Relaxed structures from a DFT study of atomic S adsorbed on Ir(111), with a quarter layer of O in fcc hollows (2×2)

They can include metastable forms and reference structures, such as a clean host or a free molecule. Learned potentials proposed many of the starting structures, and made any amorphous part.

A slab (Ir64O4S), relaxed in rev-vdW-DF2 with the first 32 atoms held:
69
Lattice="10.9141 0 0 -5.4571 9.4519 0 0 0 25.1625" pbc="T T F"
Ir 0 1.575 5.032
Ir 2.729 1.575 5.032
Ir 5.457 1.575 5.032
Ir 8.186 1.575 5.032
Ir -1.364 3.938 5.032
Ir 1.364 3.938 5.032
Ir 4.092 3.938 5.032
Ir 6.821 3.938 5.032
Ir -2.729 6.302 5.032
Ir 0 6.302 5.032
Ir 2.729 6.302 5.032
Ir 5.457 6.302 5.032
Ir -4.092 8.664 5.032
Ir -1.364 8.664 5.032
Ir 1.364 8.664 5.032
Ir 4.092 8.664 5.032
Ir 1.364 0.788 7.26
Ir 4.092 0.788 7.26
Ir 6.821 0.788 7.26
Ir 9.55 0.788 7.26
Ir 0 3.15 7.26
Ir 2.729 3.15 7.26
Ir 5.457 3.15 7.26
Ir 8.186 3.15 7.26
Ir -1.364 5.514 7.26
Ir 1.364 5.514 7.26
Ir 4.092 5.514 7.26
Ir 6.821 5.514 7.26
Ir -2.729 7.877 7.26
Ir 0 7.877 7.26
Ir 2.729 7.877 7.26
Ir 5.457 7.877 7.26
Ir -1.362 2.363 9.439
Ir 4.099 2.366 9.437
Ir -2.72 4.723 9.438
Ir 2.737 4.725 9.435
Ir 5.457 4.723 9.439
Ir -4.09 7.09 9.441
Ir -5.454 9.446 9.438
Ir 1.365 2.359 9.451
Ir 6.825 2.36 9.464
Ir 0.001 4.734 9.459
Ir -1.357 7.091 9.5
Ir 1.367 7.093 9.453
Ir 4.095 7.087 9.465
Ir -2.717 9.444 9.457
Ir 0.007 9.449 9.45
Ir 2.72 9.444 9.46
Ir -1.368 3.93 11.635
Ir 4.092 3.936 11.621
Ir -4.104 8.661 11.635
Ir 0.044 1.6 11.697
Ir 2.647 1.618 11.687
Ir 5.51 1.649 11.704
Ir 8.122 1.599 11.701
Ir 1.36 3.842 11.685
Ir 6.826 3.887 11.706
Ir -2.745 6.292 11.69
Ir 2.816 6.31 11.704
Ir 5.417 6.325 11.706
Ir 4.083 8.599 11.699
Ir 1.372 8.667 11.713
Ir -0.064 6.274 11.786
Ir -1.43 8.615 11.787
O 9.554 0.79 12.926
O 4.061 0.915 12.923
O 1.459 5.416 12.924
O 6.796 5.493 12.972
S 0.045 7.904 13.423

A slab (Ir64O4S), relaxed in vdW-DF2 with the first 32 atoms held:
69
Lattice="11.2731 0 0 -5.6365 9.7628 0 0 0 25.99" pbc="T T F"
Ir 0 1.627 5.198
Ir 2.818 1.627 5.198
Ir 5.637 1.627 5.198
Ir 8.455 1.627 5.198
Ir -1.409 4.068 5.198
Ir 1.409 4.068 5.198
Ir 4.227 4.068 5.198
Ir 7.045 4.068 5.198
Ir -2.818 6.509 5.198
Ir 0 6.509 5.198
Ir 2.818 6.509 5.198
Ir 5.637 6.509 5.198
Ir -4.227 8.949 5.198
Ir -1.409 8.949 5.198
Ir 1.409 8.949 5.198
Ir 4.227 8.949 5.198
Ir 1.409 0.814 7.499
Ir 4.227 0.814 7.499
Ir 7.045 0.814 7.499
Ir 9.864 0.814 7.499
Ir 0 3.254 7.499
Ir 2.818 3.254 7.499
Ir 5.637 3.254 7.499
Ir 8.455 3.254 7.499
Ir -1.409 5.695 7.499
Ir 1.409 5.695 7.499
Ir 4.227 5.695 7.499
Ir 7.045 5.695 7.499
Ir -2.818 8.136 7.499
Ir 0 8.136 7.499
Ir 2.818 8.136 7.499
Ir 5.637 8.136 7.499
Ir -1.409 2.438 9.739
Ir 4.233 2.44 9.738
Ir -2.809 4.876 9.735
Ir 2.826 4.881 9.734
Ir 5.635 4.878 9.737
Ir -4.225 7.322 9.738
Ir 0.012 9.756 9.75
Ir 5.639 9.755 9.738
Ir 1.407 2.437 9.756
Ir 7.047 2.438 9.77
Ir -0.001 4.898 9.768
Ir -1.405 7.325 9.807
Ir 1.412 7.329 9.754
Ir 4.227 7.322 9.77
Ir -2.8 9.749 9.766
Ir 2.807 9.754 9.771
Ir -1.411 4.056 12.009
Ir 4.226 4.064 11.987
Ir -4.238 8.944 12.008
Ir 0.075 1.667 12.096
Ir 2.69 1.69 12.087
Ir 5.72 1.727 12.102
Ir 8.343 1.682 12.106
Ir 1.401 3.924 12.085
Ir 7.054 3.984 12.115
Ir -2.825 6.502 12.09
Ir 2.944 6.531 12.101
Ir 5.565 6.551 12.118
Ir 4.221 8.827 12.106
Ir 1.42 8.951 12.104
Ir -0.129 6.492 12.195
Ir -1.495 8.843 12.196
O 9.855 0.808 13.242
O 4.189 0.934 13.233
O 1.494 5.597 13.234
O 7.008 5.668 13.33
S 0.063 8.172 13.857

A slab (Ir64O4S), relaxed in RPBE with the first 32 atoms held:
69
Lattice="10.9911 0 0 -5.4956 9.5186 0 0 0 25.34" pbc="T T F"
Ir 0 1.586 5.068
Ir 2.748 1.586 5.068
Ir 5.496 1.586 5.068
Ir 8.244 1.586 5.068
Ir -1.373 3.966 5.068
Ir 1.373 3.966 5.068
Ir 4.121 3.966 5.068
Ir 6.869 3.966 5.068
Ir -2.748 6.346 5.068
Ir 0 6.346 5.068
Ir 2.748 6.346 5.068
Ir 5.496 6.346 5.068
Ir -4.121 8.725 5.068
Ir -1.373 8.725 5.068
Ir 1.373 8.725 5.068
Ir 4.121 8.725 5.068
Ir 1.373 0.794 7.311
Ir 4.121 0.794 7.311
Ir 6.869 0.794 7.311
Ir 9.617 0.794 7.311
Ir 0 3.173 7.311
Ir 2.748 3.173 7.311
Ir 5.496 3.173 7.311
Ir 8.244 3.173 7.311
Ir -1.373 5.553 7.311
Ir 1.373 5.553 7.311
Ir 4.121 5.553 7.311
Ir 6.869 5.553 7.311
Ir -2.748 7.932 7.311
Ir 0 7.932 7.311
Ir 2.748 7.932 7.311
Ir 5.496 7.932 7.311
Ir -1.372 2.38 9.502
Ir 1.375 2.375 9.516
Ir 4.128 2.382 9.5
Ir 6.873 2.376 9.529
Ir -2.739 4.756 9.501
Ir 0.001 4.767 9.523
Ir 2.756 4.758 9.497
Ir 5.495 4.756 9.501
Ir -4.118 7.14 9.504
Ir 1.377 7.144 9.516
Ir 4.124 7.136 9.531
Ir -5.492 9.512 9.501
Ir -2.736 9.509 9.521
Ir 0.008 9.515 9.512
Ir 2.739 9.51 9.525
Ir -1.366 7.141 9.569
Ir -1.378 3.958 11.711
Ir 4.121 3.964 11.696
Ir -4.132 8.721 11.711
Ir 0.044 1.611 11.778
Ir 2.663 1.63 11.768
Ir 8.178 1.609 11.783
Ir 5.548 1.663 11.785
Ir 1.37 3.867 11.766
Ir 6.875 3.914 11.788
Ir -2.768 6.333 11.77
Ir 2.839 6.352 11.786
Ir 5.455 6.37 11.788
Ir 1.38 8.727 11.799
Ir 4.11 8.658 11.781
Ir -0.066 6.317 11.877
Ir -1.441 8.675 11.879
O 9.622 0.796 13.019
O 4.084 0.93 13.017
O 1.474 5.445 13.018
O 6.841 5.53 13.067
S 0.045 7.959 13.509
